Relaxed structures: P63mc AlN(10-10) on Pna21 CdP2(100)

5 cells of AlN(10-10) on 3 of CdP2(100), with [0001] along [001]; the film is strained by +4.5% and +4.0% in the plane and −2.2% along its normal. The learned potential PET-MAD placed the film on the substrate, for up to three pairs of terminations. DFT then relaxed up to 6 Å on each side of the interface, with the rest of the substrate held and the rest of the film rigid, and the same atoms of each slab alone.

The interface (70 Al, 24 Cd, 70 N and 48 P atoms), relaxed in r2SCAN+rVV10:
212
Lattice="5.1701 0 0 0 16.2071 0 0 0 50.4" pbc="T T F"
P 4.522 2.498 7.145
P 4.522 7.901 7.145
P 4.522 13.303 7.145
Cd 2.795 0.645 7.43
Cd 2.795 6.047 7.43
Cd 2.795 11.449 7.43
P 3.411 3.843 8.437
P 3.411 9.245 8.437
P 3.411 14.647 8.437
P 0.71 1.497 8.589
P 0.71 6.899 8.589
P 0.71 12.302 8.589
P 1.788 3.017 9.696
P 1.788 8.42 9.696
P 1.788 13.822 9.696
Cd 0.014 4.845 10.036
Cd 0.014 10.248 10.036
Cd 0.014 15.65 10.036
Cd 2.588 2.16 11.929
Cd 2.588 7.562 11.929
Cd 2.588 12.965 11.929
P 4.375 0.318 12.264
P 4.375 5.72 12.264
P 4.375 11.122 12.264
P 3.357 4.176 13.388
P 3.357 9.579 13.388
P 3.357 14.981 13.388
P 0.772 1.226 13.512
P 0.772 6.628 13.512
P 0.772 12.031 13.512
P 1.79 5.085 14.636
P 1.79 10.487 14.636
P 1.79 15.89 14.636
Cd 0.003 3.242 14.971
Cd 0.003 8.645 14.971
Cd 0.003 14.047 14.971
Cd 2.588 0.541 16.889
Cd 2.588 5.944 16.889
Cd 2.588 11.346 16.889
P 4.375 2.384 17.224
P 4.375 7.786 17.224
P 4.375 13.188 17.224
P 3.357 3.927 18.348
P 3.357 9.33 18.348
P 3.357 14.732 18.348
P 0.772 1.475 18.472
P 0.772 6.877 18.472
P 0.772 12.28 18.472
P 1.79 3.019 19.596
P 1.79 8.421 19.596
P 1.79 13.823 19.596
Cd 0.003 4.861 19.931
Cd 0.003 10.264 19.931
Cd 0.003 15.666 19.931
Cd 2.618 2.152 21.838
Cd 2.594 12.906 21.78
Cd 2.563 7.585 21.897
P 4.467 0.364 22.146
P 4.387 5.757 22.214
P 4.407 11.152 22.163
P 3.4 14.963 23.098
P 3.305 4.197 23.273
P 3.317 9.678 23.315
P 0.761 12.134 23.406
P 0.874 1.17 23.478
P 0.776 6.638 23.52
P 2.001 15.828 24.498
P 1.732 5.001 24.586
P 1.831 10.683 24.613
Cd 5.011 3.109 24.84
Cd 5.155 8.741 24.82
Cd 5.118 14.177 24.809
Al 2.641 5.35 26.839
Al 2.645 11.772 26.826
N 4.485 2.146 26.885
N 4.478 8.587 26.939
N 4.472 11.824 26.936
N 4.483 15.033 26.87
Al 2.621 15.113 26.852
N 4.469 5.326 26.957
Al 2.667 2.108 27.081
Al 2.657 8.599 27.111
N 1.919 13.45 27.539
Al 5.138 0.473 27.584
N 1.917 3.718 27.647
Al 5.127 6.922 27.631
N 1.915 6.969 27.619
N 1.916 0.497 27.655
Al 5.13 3.769 27.697
N 1.917 10.199 27.696
Al 5.133 10.249 27.661
Al 5.122 13.407 27.652
N 4.52 0.481 29.427
Al 2.582 13.443 29.397
Al 2.574 0.466 29.471
Al 2.583 3.735 29.467
N 4.521 3.713 29.503
Al 2.583 6.949 29.458
N 4.524 6.969 29.472
Al 2.584 10.226 29.487
N 4.523 10.203 29.488
N 4.524 13.454 29.473
N 1.941 2.099 30.268
Al 5.153 2.091 30.289
N 1.933 5.343 30.268
Al 5.146 5.349 30.293
N 1.944 8.579 30.268
Al 5.155 8.585 30.29
N 1.936 11.845 30.264
Al 5.149 11.832 30.29
N 1.938 15.056 30.255
Al 5.15 15.067 30.279
Al 2.574 2.101 32.065
N 4.526 2.102 32.082
Al 2.574 5.342 32.065
N 4.526 5.343 32.082
Al 2.574 8.584 32.065
N 4.526 8.585 32.082
Al 2.574 11.825 32.065
N 4.526 11.826 32.082
Al 2.574 15.067 32.065
N 4.526 15.068 32.082
N 1.941 0.481 32.902
Al 5.159 0.481 32.92
N 1.941 3.722 32.902
Al 5.159 3.723 32.92
N 1.941 6.963 32.902
Al 5.159 6.964 32.92
N 1.941 10.205 32.902
Al 5.159 10.206 32.92
N 1.941 13.446 32.902
Al 5.159 13.447 32.92
Al 2.574 0.48 34.693
N 4.526 0.481 34.71
Al 2.574 3.722 34.693
N 4.526 3.723 34.71
Al 2.574 6.963 34.693
N 4.526 6.964 34.71
Al 2.574 10.205 34.693
N 4.526 10.206 34.71
Al 2.574 13.446 34.693
N 4.526 13.447 34.71
N 1.941 2.101 35.53
Al 5.159 2.102 35.548
N 1.941 5.343 35.53
Al 5.159 5.343 35.548
N 1.941 8.584 35.53
Al 5.159 8.585 35.548
N 1.941 11.826 35.53
Al 5.159 11.826 35.548
N 1.941 15.067 35.53
Al 5.159 15.068 35.548
Al 2.574 2.101 37.321
N 4.526 2.102 37.338
Al 2.574 5.342 37.321
N 4.526 5.343 37.338
Al 2.574 8.584 37.321
N 4.526 8.585 37.338
Al 2.574 11.825 37.321
N 4.526 11.826 37.338
Al 2.574 15.067 37.321
N 4.526 15.068 37.338
N 1.941 0.481 38.158
Al 5.159 0.481 38.176
N 1.941 3.722 38.158
Al 5.159 3.723 38.176
N 1.941 6.963 38.158
Al 5.159 6.964 38.176
N 1.941 10.205 38.158
Al 5.159 10.206 38.176
N 1.941 13.446 38.158
Al 5.159 13.447 38.176
Al 2.554 0.481 39.956
N 4.518 0.481 39.98
Al 2.554 3.722 39.956
N 4.518 3.722 39.98
Al 2.554 6.964 39.956
N 4.518 6.964 39.98
Al 2.554 10.205 39.956
N 4.518 10.205 39.98
Al 2.554 13.447 39.956
N 4.518 13.447 39.98
Al 0.002 2.102 40.758
N 1.933 2.102 40.761
Al 0.002 5.343 40.758
N 1.933 5.343 40.761
Al 0.002 8.585 40.758
N 1.933 8.585 40.761
Al 0.002 11.826 40.758
N 1.933 11.826 40.761
Al 0.002 15.068 40.758
N 1.933 15.067 40.761
Al 2.521 2.102 42.638
N 4.484 2.102 42.627
Al 2.521 5.343 42.638
N 4.484 5.343 42.627
Al 2.521 8.585 42.638
N 4.484 8.585 42.627
Al 2.521 11.826 42.638
N 4.484 11.826 42.627
Al 2.521 15.067 42.638
N 4.484 15.068 42.627
Al 0.102 0.481 43.153
Al 0.102 3.723 43.153
Al 0.102 6.964 43.153
Al 0.102 10.206 43.153
Al 0.102 13.447 43.153
N 1.878 0.481 43.291
N 1.878 3.722 43.291
N 1.878 6.964 43.291
N 1.878 10.205 43.291
N 1.878 13.447 43.291

The strained slab of P63mc AlN(10-10) alone (70 Al and 70 N atoms), relaxed in r2SCAN+rVV10:
140
Lattice="5.1701 0 0 0 16.2071 0 0 0 30.24" pbc="T T F"
N 4.481 2.101 6.949
N 4.481 5.343 6.949
N 4.481 8.584 6.949
N 4.481 11.825 6.949
N 4.481 15.067 6.949
Al 2.707 2.101 7.09
Al 2.707 5.342 7.09
Al 2.707 8.584 7.09
Al 2.707 11.825 7.09
Al 2.707 15.067 7.09
N 1.918 0.48 7.621
Al 5.122 0.48 7.598
N 1.918 3.722 7.621
Al 5.122 3.722 7.598
N 1.918 6.963 7.621
Al 5.122 6.963 7.598
N 1.918 10.204 7.621
Al 5.122 10.205 7.598
N 1.918 13.446 7.621
Al 5.122 13.446 7.598
Al 2.602 0.48 9.476
N 4.536 0.481 9.48
Al 2.603 3.722 9.476
N 4.536 3.722 9.48
Al 2.603 6.963 9.476
N 4.536 6.963 9.48
Al 2.602 10.205 9.476
N 4.536 10.205 9.48
Al 2.602 13.446 9.476
N 4.536 13.446 9.48
N 1.952 2.101 10.263
Al 5.157 2.101 10.278
N 1.952 5.343 10.263
Al 5.157 5.343 10.278
N 1.952 8.584 10.263
Al 5.157 8.584 10.278
N 1.952 11.825 10.263
Al 5.158 11.826 10.278
N 1.952 15.067 10.263
Al 5.157 15.067 10.278
Al 2.591 2.101 12.065
N 4.543 2.102 12.082
Al 2.591 5.342 12.065
N 4.543 5.343 12.082
Al 2.591 8.584 12.065
N 4.543 8.585 12.082
Al 2.591 11.825 12.065
N 4.543 11.826 12.082
Al 2.591 15.067 12.065
N 4.543 15.068 12.082
Al 0.006 0.481 12.92
N 1.958 0.48 12.903
Al 0.006 3.723 12.92
N 1.958 3.722 12.903
Al 0.006 6.964 12.92
N 1.958 6.963 12.903
Al 0.006 10.206 12.92
N 1.958 10.205 12.903
Al 0.006 13.447 12.92
N 1.958 13.446 12.903
Al 2.591 0.48 14.693
N 4.543 0.481 14.71
Al 2.591 3.722 14.693
N 4.543 3.723 14.71
Al 2.591 6.963 14.693
N 4.543 6.964 14.71
Al 2.591 10.204 14.693
N 4.543 10.206 14.71
Al 2.591 13.446 14.693
N 4.543 13.447 14.71
Al 0.006 2.102 15.548
N 1.958 2.101 15.531
Al 0.006 5.343 15.548
N 1.958 5.343 15.531
Al 0.006 8.585 15.548
N 1.958 8.584 15.531
Al 0.006 11.826 15.548
N 1.958 11.825 15.531
Al 0.006 15.068 15.548
N 1.958 15.067 15.531
Al 2.591 2.101 17.321
N 4.543 2.102 17.338
Al 2.591 5.342 17.321
N 4.543 5.343 17.338
Al 2.591 8.584 17.321
N 4.543 8.585 17.338
Al 2.591 11.825 17.321
N 4.543 11.826 17.338
Al 2.591 15.067 17.321
N 4.543 15.068 17.338
Al 0.006 0.481 18.176
N 1.958 0.48 18.159
Al 0.006 3.723 18.176
N 1.958 3.722 18.159
Al 0.006 6.964 18.176
N 1.958 6.963 18.159
Al 0.006 10.206 18.176
N 1.958 10.205 18.159
Al 0.006 13.447 18.176
N 1.958 13.446 18.159
Al 2.571 0.481 19.957
N 4.535 0.481 19.98
Al 2.571 3.722 19.957
N 4.535 3.722 19.98
Al 2.571 6.964 19.957
N 4.535 6.963 19.98
Al 2.571 10.205 19.957
N 4.535 10.205 19.98
Al 2.571 13.447 19.957
N 4.535 13.446 19.98
Al 0.019 2.102 20.759
N 1.95 2.102 20.762
Al 0.019 5.343 20.759
N 1.95 5.343 20.762
Al 0.019 8.585 20.759
N 1.95 8.584 20.762
Al 0.019 11.826 20.759
N 1.95 11.826 20.762
Al 0.019 15.068 20.759
N 1.95 15.067 20.762
Al 2.538 2.102 22.639
N 4.501 2.102 22.628
Al 2.538 5.343 22.639
N 4.501 5.343 22.628
Al 2.538 8.585 22.639
N 4.501 8.585 22.628
Al 2.538 11.826 22.639
N 4.501 11.826 22.628
Al 2.538 15.067 22.639
N 4.501 15.067 22.628
Al 0.119 0.481 23.154
Al 0.119 3.723 23.154
Al 0.119 6.964 23.154
Al 0.119 10.206 23.154
Al 0.119 13.447 23.154
N 1.895 0.481 23.291
N 1.895 3.722 23.291
N 1.895 6.964 23.291
N 1.895 10.205 23.291
N 1.895 13.447 23.291
